Relaxed point defects in Ba5Ge4S3 (P21/m)

Each is one defect in a periodic cell, named by the atoms that it adds and removes. Nearby atoms may have rearranged, and its site needn't be the most stable one. Unless it was free, the lattice is the bulk crystal's, which may come from another functional.

One S vacancy (Ba40Ge32S23, net moment 1 μB), relaxed in r2SCAN:
95
Lattice="0 -13.0655 0 13.0199 6.5328 0.2433 -2.8954 13.0655 18.4454" pbc="T T T"
Ba 1.451 1.291 1.129
Ba 1.728 -4.962 1.224
Ba 7.876 -4.867 1.404
Ba 8.467 1.385 1.364
Ge 0.018 -1.87 1.737
Ge -0.169 -9.013 1.936
Ge 6.491 -1.355 1.941
Ge 4.662 -6.944 1.953
Ge 4.536 -3.002 1.995
Ge 4.111 -0.509 2.041
Ge 11.737 -0.2 1.994
Ge 6.396 4.216 1.982
Ge 11.047 6.315 1.965
Ge 3.927 -9.386 2.097
Ge 10.334 -2.341 2.109
Ge 10.667 3.833 2.139
Ge 5.142 -1.67 4.054
Ge 5.096 4.818 4.076
Ge 11.712 5.085 4.097
Ge 11.595 -1.507 4.155
Ba 1.858 -7.991 4.384
Ba 5.329 1.606 4.398
S 1.797 -4.89 4.55
Ba 1.962 -1.789 4.462
Ba 8.449 4.913 4.524
Ba 11.353 8.358 4.582
Ba 5.051 -4.955 4.674
S 8.211 -4.905 4.666
Ba 8.366 -1.611 4.731
S 8.413 1.582 4.68
Ba 11.602 1.803 4.693
S 1.839 -1.608 7.624
S 1.83 4.894 7.587
Ba 1.795 -4.891 7.706
S 5.052 1.636 7.676
Ba 1.811 1.652 7.678
Ba 5.082 4.882 7.741
S 8.352 4.909 7.727
Ba 5.078 -1.609 7.785
S 8.339 -1.629 7.83
Ba 8.333 1.66 7.8
S 5.041 8.173 7.807
Ba 8.299 8.162 7.817
S 11.571 8.224 7.815
S 11.579 1.69 7.881
Ba 11.603 4.969 7.86
Ba 11.603 11.481 7.879
Ba -1.494 1.678 10.729
Ba -1.493 -4.848 10.76
S -1.445 -1.582 10.751
S 1.768 1.644 10.816
Ba 5.033 1.665 10.849
S -1.437 4.943 10.751
Ba 1.799 -1.625 10.858
S 5.061 -1.601 10.895
Ba 1.811 4.916 10.851
S 5.062 4.918 10.885
S 1.757 8.173 10.889
Ba 5.013 8.187 10.909
S 8.271 1.642 10.998
Ba 8.31 4.909 10.97
S 8.271 8.169 10.999
Ba 8.316 11.444 11.004
Ba -1.443 5.005 13.931
Ba -1.471 -1.528 13.961
Ba 1.678 1.641 14.025
S 1.851 4.86 13.967
S 1.856 11.414 13.961
S 8.348 4.871 14.073
Ba 5.049 5.001 14.107
Ba 1.641 8.182 14.081
S 8.372 11.395 14.109
Ba 5.05 11.524 14.077
Ba 8.143 8.169 14.173
Ba 8.158 14.708 14.186
Ge -1.553 1.718 14.486
Ge -1.576 8.239 14.545
Ge 4.941 1.7 14.664
Ge 4.931 8.235 14.701
Ge -0.469 0.552 16.463
Ge -0.544 7.026 16.52
Ge -1.055 3.018 16.607
Ge -0.914 9.542 16.603
Ge 6 13.558 16.616
Ge 5.562 3 16.747
Ge 5.99 7.08 16.712
Ge 3.563 7.842 16.784
Ge 10.107 7.774 16.798
Ge 5.49 9.572 16.771
Ge 3.61 14.415 16.804
Ge 10.099 14.461 16.918
Ba 2.094 11.305 17.243
Ba 2.036 4.638 17.273
Ba 8.547 17.767 17.34
Ba 8.653 11.211 17.36
